Relaxed structures from a DFT study of a vacancy of In next to a vacancy of P in InP (F-43m)

They can include metastable forms and reference structures, such as a clean host or a free molecule. Learned potentials proposed many of the starting structures, and made any amorphous part.

A periodic cell (127 In and 127 P atoms, charge -2), relaxed in r2SCAN:
254
Lattice="-11.8135 11.8135 11.8135 11.8135 -11.8135 11.8135 11.8135 11.8135 -11.8135" pbc="T T T"
In 9.011 12.047 -9.008
P 10.352 10.408 -7.494
P 7.4 7.398 -7.4
P 13.274 7.404 -7.4
P 7.409 13.306 -7.409
In 8.885 8.926 -5.985
In 5.918 5.923 -5.919
In 11.82 5.923 -5.923
In 5.931 11.817 -5.931
P 10.33 7.418 -4.468
P 7.379 4.435 -4.433
P 13.29 4.434 -4.431
P 4.431 7.383 -4.431
P 7.397 10.341 -4.445
P 4.442 13.288 -4.442
In 5.885 2.956 -2.955
In 11.814 2.957 -2.955
In 2.956 5.885 -2.956
In 8.86 5.929 -2.979
In 14.779 5.898 -2.952
In 5.915 8.862 -2.966
In 11.815 8.865 -2.969
In 2.958 11.813 -2.959
In 8.865 11.819 -2.96
In 17.798 2.928 -2.888
In 5.898 14.772 -2.945
In 2.93 17.751 -2.93
P 7.372 1.477 -1.475
P 13.291 1.476 -1.478
P 4.408 4.412 -1.46
P 10.331 4.441 -1.489
P 16.259 4.416 -1.472
P 1.471 7.363 -1.472
P 7.378 7.382 -1.477
P 13.292 7.382 -1.484
P 4.43 10.329 -1.479
P 10.337 10.335 -1.478
P 1.48 13.293 -1.481
P 7.382 13.288 -1.475
P 4.422 16.252 -1.476
P 1.471 19.23 -1.471
P 19.307 1.46 -1.405
In 2.864 2.84 -0.099
In 5.869 -0.001 -0.001
In 17.763 0.002 0.003
In 14.773 2.948 0.006
In 8.85 2.956 -0.009
In -0.002 5.863 0.003
In 5.89 5.89 -0.007
In 11.811 5.909 -0.004
In 2.948 8.844 -0.002
In 8.856 8.858 0
In 0.001 11.816 -0.002
In 5.904 11.809 0.003
In 2.949 14.777 0.006
In 0 17.757 -0.001
P 7.372 -1.476 1.478
P 13.291 -1.478 1.476
P 19.309 -1.404 1.462
P 4.394 1.468 1.468
P 10.331 1.476 1.476
P 16.256 1.475 1.476
P 1.403 4.317 1.462
P 7.376 4.426 1.478
P 13.288 4.43 1.475
P 4.394 7.344 1.483
P -1.476 7.371 1.476
P 10.335 7.383 1.479
P 1.477 10.335 1.476
P 7.371 10.324 1.483
P -1.476 13.295 1.476
P 4.43 13.292 1.478
P 1.475 16.254 1.478
P -1.469 19.232 1.469
In 2.864 -0.1 2.841
In -0.236 2.801 2.803
In 0.099 20.762 2.841
In 17.799 -2.887 2.928
In 14.773 0.006 2.948
In 5.877 2.924 2.924
In 2.886 5.827 2.928
In -0.007 8.853 2.948
In -2.925 17.749 2.924
In 5.885 -2.955 2.956
In 11.814 -2.955 2.957
In 8.85 -0.009 2.956
In 11.808 2.955 2.955
In 17.713 2.967 2.968
In -2.967 5.913 2.968
In 8.852 5.902 2.954
In 14.758 5.915 2.959
In 5.883 8.834 2.953
In 11.807 8.863 2.964
In -2.956 11.819 2.955
In 2.955 11.813 2.957
In 8.857 11.804 2.963
In 0.008 14.776 2.956
In 5.91 14.767 2.961
In 2.955 17.741 2.957
P 1.404 1.461 4.319
P 7.379 -4.433 4.435
P 13.29 -4.432 4.435
P 4.408 -1.461 4.413
P 10.331 -1.489 4.442
P 16.259 -1.472 4.416
P 7.376 1.478 4.426
P 13.288 1.475 4.431
P -1.493 4.404 4.404
P 4.414 4.413 4.413
P 10.338 4.436 4.436
P 16.233 4.439 4.439
P -4.439 7.394 4.439
P 1.471 7.367 4.416
P 7.378 7.38 4.434
P 13.289 7.39 4.439
P -1.476 10.338 4.431
P 4.431 10.336 4.435
P 10.335 10.338 4.441
P -4.437 13.288 4.436
P 1.489 13.296 4.442
P 7.387 13.291 4.437
P -1.479 16.25 4.426
P 4.433 16.247 4.436
In 2.886 2.928 5.828
In 5.918 -5.919 5.923
In 11.821 -5.923 5.923
In 2.956 -2.956 5.886
In 8.86 -2.979 5.929
In 14.779 -2.952 5.898
In -0.002 0.002 5.864
In 5.89 -0.008 5.891
In 11.811 -0.004 5.909
In -2.968 2.967 5.914
In 8.852 2.954 5.903
In 14.758 2.958 5.915
In -5.92 5.919 5.92
In -0.005 5.882 5.883
In 5.89 5.894 5.895
In 11.804 5.926 5.926
In 2.951 8.847 5.898
In -2.959 8.868 5.915
In 8.857 8.858 5.928
In -5.927 11.823 5.926
In 0.003 11.816 5.909
In 5.923 11.806 5.923
In -2.955 14.774 5.903
In 2.978 14.766 5.929
P 4.394 1.483 7.345
P 7.4 -7.4 7.399
P 13.274 -7.401 7.405
P 10.33 -4.469 7.419
P 4.431 -4.432 7.383
P 1.471 -1.472 7.364
P 7.378 -1.478 7.382
P 13.292 -1.484 7.383
P -1.476 1.475 7.371
P 10.335 1.478 7.383
P -4.439 4.439 7.394
P 1.471 4.416 7.368
P 7.378 4.433 7.381
P 13.289 4.438 7.391
P -7.392 7.392 7.392
P -1.476 7.371 7.372
P 4.43 7.382 7.382
P 10.349 7.408 7.408
P -4.439 10.337 7.391
P 1.483 10.334 7.383
P 7.4 10.353 7.405
P -7.409 13.277 7.408
P -1.479 13.291 7.384
P 4.468 13.296 7.419
In 2.948 -0.002 8.845
In 5.883 2.953 8.835
In 2.951 5.898 8.848
In 8.885 -5.985 8.926
In 5.915 -2.966 8.862
In 11.815 -2.969 8.865
In 8.856 -0.001 8.858
In -0.007 2.948 8.854
In 11.807 2.964 8.864
In -2.959 5.915 8.869
In 8.857 5.927 8.858
In -5.939 8.883 8.883
In 0 8.854 8.855
In 5.928 8.857 8.858
In 8.973 11.713 8.949
In -2.965 11.819 8.864
In 2.969 11.811 8.865
In 11.74 8.958 8.958
In -8.959 11.887 8.959
P 7.397 -4.446 10.342
P 4.43 -1.479 10.33
P 10.337 -1.478 10.336
P 1.477 1.476 10.336
P 7.371 1.482 10.325
P -1.476 4.43 10.338
P 4.431 4.435 10.336
P 10.335 4.441 10.338
P -4.439 7.39 10.338
P 1.483 7.383 10.335
P -7.417 10.342 10.342
P -1.48 10.333 10.333
P 4.45 10.342 10.342
P 10.353 -7.494 10.408
P 7.4 7.404 10.353
P 10.525 10.518 10.519
P -10.52 13.101 10.52
In 8.972 8.948 11.714
In 5.93 -5.931 11.818
In 2.958 -2.959 11.813
In 8.865 -2.96 11.82
In 0.001 -0.002 11.816
In 5.904 0.002 11.81
In -2.956 2.955 11.819
In 2.955 2.957 11.813
In 8.857 2.963 11.805
In -5.927 5.926 11.823
In 0.004 5.909 11.816
In 5.923 5.923 11.806
In -2.965 8.863 11.819
In 2.969 8.865 11.812
In -0.003 11.811 11.812
In -8.959 8.958 11.887
In 9.007 -9.006 12.043
P -10.52 10.518 13.102
P 7.408 -7.409 13.307
P 4.442 -4.442 13.289
P 1.48 -1.481 13.293
P 7.382 -1.476 13.289
P -1.476 1.476 13.296
P 4.43 1.478 13.292
P -4.437 4.436 13.289
P 1.489 4.442 13.296
P 7.387 4.436 13.292
P -7.409 7.408 13.278
P -1.479 7.383 13.292
P 4.469 7.419 13.297
In 5.898 -2.945 14.773
In 2.949 0.005 14.778
In 0.009 2.956 14.777
In 5.91 2.96 14.768
In -2.955 5.903 14.774
In 2.979 5.929 14.766
P 4.433 4.435 16.247
P 4.423 -1.476 16.252
P 1.475 1.477 16.255
P -1.478 4.426 16.25
In -2.925 2.924 17.749
In 2.955 2.956 17.741
In 2.93 -2.931 17.752
In 0.001 -0.001 17.757
P 1.471 -1.472 19.231
P -1.469 1.468 19.233
In 0.1 2.84 20.762

A periodic cell (127 In and 127 P atoms, charge -2), relaxed in HSE06:
254
Lattice="-11.8044 11.8044 11.8044 11.8044 -11.8044 11.8044 11.8044 11.8044 -11.8044" pbc="T T T"
In 8.855 11.804 -8.852
P 13.285 7.378 -7.374
P 10.333 10.327 -7.375
P 7.383 13.282 -7.373
In 5.898 5.898 -5.898
In 8.852 8.854 -5.902
In 5.902 11.804 -5.898
P 7.373 4.415 -4.417
P 13.285 4.426 -4.42
P 4.426 7.373 -4.422
P 10.336 7.378 -4.426
P 7.38 10.326 -4.418
P 4.427 19.179 -4.424
In 8.847 5.914 -2.962
In 14.774 5.909 -2.957
In 5.888 14.758 -2.963
In 2.946 5.899 -2.947
In 5.898 8.849 -2.946
In 11.814 8.857 -2.946
In 8.854 11.808 -2.944
P 4.415 4.418 -1.466
P 10.36 4.436 -1.484
P 16.26 4.438 -1.487
P 7.373 7.368 -1.464
P 13.285 7.372 -1.475
P 4.423 10.332 -1.476
P 10.33 10.327 -1.469
P 7.37 13.285 -1.477
P 4.426 16.239 -1.479
P 13.262 1.475 -1.419
In 8.649 3.132 -0.18
In 17.703 0.006 0.008
In 2.954 2.927 0.024
In 14.775 2.973 -0.021
In -0.002 5.902 0.001
In 5.885 5.894 0.014
In 11.837 5.899 0.032
In 8.855 8.848 0.008
In 2.947 8.853 -0.002
In 5.9 11.805 0.001
In 2.949 14.758 -0.009
In 2.957 20.645 -0.005
In 5.94 -0.12 0.133
In 11.706 0.334 0.352
P 13.224 -1.435 1.512
P -1.471 1.475 1.476
P 4.428 1.467 1.484
P 16.224 1.472 1.479
P 1.469 4.426 1.479
P 7.335 4.404 1.531
P 13.262 4.371 1.477
P -1.478 7.383 1.477
P 4.417 7.376 1.487
P 10.327 7.367 1.478
P 16.225 7.362 1.48
P 1.473 10.331 1.477
P 7.374 10.324 1.48
P 4.425 13.283 1.477
P 1.48 16.233 1.478
P -1.475 19.174 1.472
P 1.476 22.126 1.474
P 7.538 -1.287 1.663
In 11.706 2.599 2.618
In 5.989 -2.855 2.878
In 17.703 2.944 2.945
In 14.735 5.864 2.94
In 0.004 14.751 2.948
In 5.905 14.768 2.948
In -2.951 17.7 2.948
In 2.967 17.721 2.943
In 0.005 20.652 2.948
In 2.966 -0.01 2.961
In 14.747 -0.021 2.972
In 0 2.956 2.969
In 8.897 5.844 2.963
In -2.948 5.907 2.961
In 2.945 5.889 2.97
In 5.912 8.835 2.963
In 11.806 8.843 2.951
In -0.003 8.856 2.957
In -2.953 11.802 2.951
In 2.956 11.801 2.953
In 8.852 11.805 2.954
In 11.715 -2.863 3.053
In 5.94 2.818 3.071
P 7.538 1.288 4.239
P 10.162 -1.299 4.251
P 10.361 4.226 4.27
P 7.381 -4.389 4.42
P 13.271 -4.413 4.418
P 4.449 -1.472 4.423
P 16.245 -1.487 4.439
P 13.224 1.44 4.386
P 1.476 1.477 4.434
P 4.427 4.416 4.422
P 16.226 4.413 4.425
P 7.391 7.339 4.417
P 13.267 7.346 4.417
P -4.424 7.382 4.442
P 1.47 7.385 4.44
P -1.479 10.331 4.436
P 4.426 10.319 4.436
P 10.325 10.32 4.425
P -4.43 13.276 4.431
P 1.48 13.278 4.432
P 7.373 13.281 4.43
P -1.475 16.225 4.429
P 4.431 16.239 4.43
P -4.424 19.174 4.43
P -1.469 4.449 4.452
In 8.93 -2.849 5.8
In 11.715 -0.101 5.815
In 5.989 0.073 5.807
In 8.771 2.837 5.783
In 14.702 2.919 5.849
In 11.771 5.77 5.789
In 5.925 -5.869 5.879
In 11.802 -5.88 5.901
In 14.741 -2.955 5.906
In 2.977 -2.932 5.884
In 0.005 0.003 5.908
In -2.951 2.96 5.911
In 2.957 2.956 5.916
In 5.901 5.877 5.909
In 17.699 5.894 5.903
In 8.853 8.824 5.896
In 14.743 8.828 5.897
In -2.951 8.86 5.932
In 2.939 8.859 5.928
In -5.892 11.793 5.921
In 0.002 11.805 5.913
In 5.899 11.802 5.911
In 11.802 11.799 5.9
In -2.949 14.748 5.908
In 2.962 14.759 5.904
In 0.01 17.702 5.899
In -0.009 5.942 5.95
P 7.381 -1.469 7.34
P 10.322 1.464 7.331
P 7.402 4.397 7.342
P 10.343 7.308 7.315
P 7.382 -7.368 7.366
P 13.274 -7.376 7.376
P 4.432 -4.42 7.372
P 10.314 -4.4 7.352
P 1.481 -1.478 7.378
P 13.271 -1.466 7.365
P -1.475 1.479 7.386
P 4.443 1.463 7.356
P 16.214 1.481 7.358
P -4.421 4.439 7.389
P 1.471 4.438 7.391
P 13.266 4.403 7.354
P -1.462 7.441 7.448
P 4.427 7.375 7.381
P -4.413 10.339 7.417
P 1.463 10.339 7.41
P 7.38 10.314 7.374
P 13.274 10.316 7.371
P -1.477 13.278 7.389
P 4.421 13.276 7.394
P 10.326 13.279 7.373
In 8.863 -5.88 8.832
In 5.925 -2.927 8.82
In 11.802 -2.949 8.831
In 2.967 0.008 8.839
In 8.851 0.003 8.808
In 14.743 -0.003 8.837
In 11.776 2.918 8.815
In 5.903 2.953 8.826
In 8.848 5.877 8.825
In 14.74 5.885 8.831
In 11.795 8.806 8.814
In 8.856 11.795 8.849
In 5.92 14.759 8.842
In 11.802 -8.854 8.854
In -0.003 2.962 8.868
In -2.956 5.931 8.879
In 2.935 5.924 8.871
In -5.903 8.847 8.879
In 5.894 8.853 8.862
In -8.859 11.786 8.867
In -2.907 11.793 8.912
In 2.93 11.816 8.892
In -5.92 14.742 8.861
In 0.032 14.724 8.857
In -0.033 8.967 8.986
P 13.273 -10.332 10.33
P 10.325 -7.371 10.322
P 7.382 -4.415 10.319
P 13.274 -4.425 10.328
P 4.431 -1.479 10.322
P 10.327 -1.468 10.315
P 1.48 1.474 10.327
P 7.376 1.474 10.315
P 13.277 1.479 10.32
P -1.476 4.44 10.341
P 4.426 4.431 10.321
P 10.329 4.415 10.316
P 7.383 7.367 10.317
P 13.275 7.365 10.318
P -7.377 10.334 10.34
P 4.421 10.331 10.342
P 10.336 10.304 10.307
P 7.384 13.275 10.327
P -4.403 7.414 10.359
P 1.462 7.402 10.353
P -4.47 13.225 10.352
P -1.443 10.486 10.53
In 8.858 -8.851 11.803
In 5.92 -5.89 11.801
In 2.962 -2.952 11.801
In 8.859 -2.942 11.793
In 0.004 0.004 11.809
In 5.905 0.003 11.793
In 11.801 0 11.792
In 8.844 2.949 11.791
In -2.96 2.965 11.807
In 2.949 2.961 11.803
In -5.902 5.93 11.803
In -0.028 5.941 11.837
In 5.888 5.914 11.802
In 11.801 5.888 11.794
In 8.853 8.845 11.796
In 2.898 8.907 11.837
In 11.804 11.787 11.8
In -3.033 8.973 11.919
P 7.384 -7.376 13.285
P 1.48 -1.48 13.282
P 7.373 -1.478 13.279
P -1.479 1.479 13.28
P 4.425 1.475 13.277
P 10.325 1.476 13.277
P -4.428 4.441 13.282
P 1.472 4.436 13.277
P 7.37 4.429 13.276
P -7.362 7.4 13.292
P -1.482 7.425 13.292
P 4.409 7.398 13.275
P 7.383 10.325 13.278
In 5.899 -2.959 14.758
In 2.956 -0.002 14.76
In -0.003 2.964 14.756
In 5.9 2.951 14.756
In -2.953 5.948 14.753
In 2.939 5.919 14.759
In 5.902 8.849 14.756
P 4.426 -1.484 16.242
P 1.473 1.475 16.229
P -1.477 4.441 16.224
P 4.423 4.428 16.229
In -2.945 2.963 17.698
In 2.947 2.953 17.708
P 4.417 1.464 19.185

A periodic cell (127 In and 127 P atoms, charge +1, net moment 1 μB), relaxed in DD-r2SCAN (10.3% exact exchange):
254
Lattice="-11.784 11.784 11.784 11.784 -11.784 11.784 11.784 11.784 -11.784" pbc="T T T"
In 11.775 8.83 -8.83
P 7.361 7.365 -7.363
P 10.297 10.309 -7.372
In 8.839 8.832 -5.888
In 5.9 11.787 -5.899
In 11.769 11.771 -5.896
In 8.833 14.726 -5.895
In 14.755 8.7 -5.793
In 17.557 5.958 -5.743
P 13.235 10.277 -4.452
P 7.366 4.416 -4.419
P 13.283 4.449 -4.404
P 4.424 7.358 -4.416
P 10.312 7.36 -4.42
P 7.364 10.31 -4.422
P 4.426 13.256 -4.419
P 10.305 13.25 -4.422
P 7.364 16.2 -4.421
In 11.807 2.967 -2.953
In 14.83 5.982 -3.022
In 17.666 2.97 -2.936
In 2.949 5.892 -2.94
In 8.841 5.891 -2.948
In 5.896 8.839 -2.946
In 11.782 8.827 -2.932
In 2.971 11.791 -2.933
In 8.835 11.778 -2.944
In 5.897 14.732 -2.945
In 2.953 17.681 -2.943
P 13.265 1.486 -1.472
P 19.146 1.484 -1.473
P 4.419 4.415 -1.47
P 10.311 4.416 -1.475
P 16.208 4.459 -1.479
P 13.26 7.338 -1.492
P 1.468 7.358 -1.466
P 7.367 7.365 -1.473
P 4.425 10.308 -1.463
P 10.305 10.307 -1.47
P 1.474 13.248 -1.466
P 7.362 13.252 -1.473
P 4.416 16.199 -1.473
In 17.677 0.011 -0.004
In 2.935 2.947 -0.005
In 8.841 2.943 -0.014
In 14.75 2.978 -0.02
In 5.889 5.897 -0.007
In 11.79 5.888 -0.009
In 2.95 8.83 0
In 8.836 8.836 0.007
In 14.714 8.77 0.016
In 0.037 11.774 0.048
In 5.894 11.788 0.013
In 11.78 11.77 0.005
In 2.95 14.731 0.011
In 8.838 14.718 -0.002
In 0.004 17.678 0.01
In 5.886 17.676 -0.003
In 2.945 20.614 -0.004
P 13.268 -1.461 1.462
P 19.144 -1.47 1.469
P 4.412 1.464 1.472
P 10.313 1.472 1.471
P 16.202 1.486 1.464
P 22.087 1.476 1.47
P 1.47 4.417 1.472
P 7.377 4.425 1.462
P 13.256 4.417 1.473
P 16.221 7.338 1.47
P -1.471 7.363 1.482
P 4.421 7.361 1.478
P 10.314 7.36 1.471
P 1.494 10.295 1.498
P 7.366 10.313 1.48
P 13.259 10.301 1.47
P -1.471 13.249 1.481
P 4.422 13.263 1.486
P 10.311 13.252 1.475
P 1.473 16.201 1.476
P 7.349 16.186 1.463
P 4.412 19.142 1.477
P 1.447 22.079 1.452
In 2.898 -0.01 2.908
In 8.828 -0.02 2.89
In 14.746 0.009 2.938
In 20.614 0.004 2.942
In -0.01 2.947 2.941
In 11.79 2.948 2.94
In 5.878 2.978 2.905
In 17.683 2.967 2.923
In 2.936 5.894 2.941
In 8.841 5.9 2.947
In 14.739 5.888 2.94
In 5.889 8.844 2.947
In 11.781 8.835 2.949
In -0.009 8.83 2.955
In -2.942 11.771 2.961
In 2.956 11.791 2.963
In 8.833 11.789 2.956
In 0.004 14.731 2.956
In 5.881 14.742 2.977
In -2.942 17.68 2.958
In 2.941 17.666 2.967
P 4.351 -1.548 4.392
P 16.208 -1.472 4.412
P 10.327 -1.449 4.403
P 1.465 1.465 4.417
P 7.393 1.482 4.399
P 13.259 1.472 4.416
P 19.142 1.482 4.408
P -1.477 4.415 4.421
P 4.416 4.415 4.421
P 10.31 4.412 4.42
P 16.205 4.416 4.418
P -4.418 7.36 4.417
P 1.475 7.362 4.425
P 7.366 7.368 4.418
P 13.258 7.36 4.415
P -1.466 10.309 4.433
P 4.424 10.311 4.428
P 10.31 10.312 4.42
P -4.416 13.25 4.425
P 1.476 13.26 4.426
P 7.366 13.265 4.429
P -1.475 16.199 4.422
P 4.429 16.23 4.449
P 1.464 19.147 4.416
In 9.137 -3.295 5.593
In 5.543 0.279 5.56
In 14.754 -2.96 5.878
In 11.84 -0.02 5.902
In 14.744 2.943 5.889
In 2.898 2.977 5.882
In 8.823 2.988 5.907
In -5.891 5.891 5.889
In -0.012 5.896 5.887
In 5.878 5.913 5.882
In 11.783 5.9 5.889
In -2.951 8.832 5.89
In 2.943 8.843 5.895
In 8.834 8.845 5.895
In 14.723 8.836 5.894
In -5.894 11.778 5.895
In 0.004 11.788 5.9
In 5.888 11.795 5.902
In 11.774 11.789 5.896
In -2.943 14.726 5.896
In 2.942 14.748 5.899
In -5.888 17.669 5.892
In 0.009 17.665 5.897
P 10.33 1.482 7.337
P 13.267 -7.382 7.38
P 7.351 -7.335 7.379
P 10.318 -4.468 7.431
P 13.295 -1.479 7.367
P 4.385 1.487 7.399
P 1.456 4.427 7.379
P 7.362 4.447 7.368
P 13.267 4.425 7.353
P -7.365 7.365 7.363
P -1.475 7.365 7.368
P 4.415 7.368 7.371
P 10.311 7.368 7.364
P -4.416 10.31 7.366
P 1.477 10.314 7.37
P 7.363 10.315 7.367
P 13.25 10.313 7.363
P -7.365 13.252 7.368
P -1.462 13.266 7.372
P 4.418 13.268 7.368
P 10.3 13.265 7.364
P 4.578 -4.198 7.547
In 11.752 -8.826 8.848
In 11.823 -2.939 8.824
In 2.897 -0.062 8.816
In -0.011 2.931 8.84
In 5.902 2.982 8.827
In -2.946 5.885 8.833
In 2.945 5.894 8.842
In -5.892 8.839 8.833
In 0.005 8.837 8.832
In 5.891 8.846 8.838
In 11.782 8.844 8.84
In -2.939 11.787 8.83
In 2.949 11.795 8.837
In 8.828 11.795 8.841
In -5.894 14.732 8.833
In 11.825 2.978 8.851
In 8.847 5.913 8.851
In 8.689 -5.826 8.957
In 9.169 0.279 9.187
P 7.183 -4.198 10.151
P 13.244 -10.305 10.307
P 10.281 -7.338 10.301
P 1.474 1.455 10.306
P 7.331 1.487 10.344
P -1.475 4.413 10.314
P 4.415 4.409 10.315
P 10.309 4.415 10.314
P -4.422 7.358 10.306
P 1.471 7.363 10.315
P 7.359 7.368 10.315
P 13.252 7.361 10.308
P -7.375 10.308 10.304
P -1.467 10.312 10.306
P 4.42 10.316 10.31
P 10.301 10.311 10.306
P -4.419 13.256 10.304
P 10.337 -1.548 10.378
P 4.349 -1.439 10.381
In 5.967 -5.802 11.683
In 8.83 -8.82 11.788
In 11.763 -5.902 11.789
In 8.739 -3.084 11.759
In 5.914 -0.062 11.833
In 2.946 2.922 11.784
In 8.847 2.977 11.832
In 0.003 5.881 11.783
In 5.888 5.894 11.785
In -2.932 8.824 11.759
In 2.955 8.837 11.775
In 8.835 8.843 11.787
In -5.906 11.791 11.759
In 0.008 11.793 11.767
In 11.766 11.791 11.774
P 7.35 -7.335 13.23
P -4.422 10.305 13.219
P 7.397 -1.507 13.278
P 4.423 1.455 13.256
P 1.475 4.406 13.254
P 7.35 4.427 13.274
P -1.478 7.357 13.261
P 4.414 7.363 13.259
P 10.304 7.362 13.255
In 8.833 -5.903 14.721
In 5.877 -2.957 14.732
In 2.941 -0.014 14.734
In -0.003 2.94 14.733
In 5.89 2.931 14.741
In -2.957 5.854 14.707
In 2.947 5.881 14.727
In -5.879 8.845 14.691
In 0.038 8.825 14.691
In 5.897 8.837 14.725
P 4.416 -1.477 16.209
P 1.47 1.468 16.202
P -1.479 4.418 16.208
P 4.416 4.413 16.205
P -4.486 7.316 16.196
P 1.469 7.357 16.208
In 2.948 2.934 17.676
In -2.971 2.969 17.701
In 0.022 5.854 17.687
In 2.933 0.004 20.62
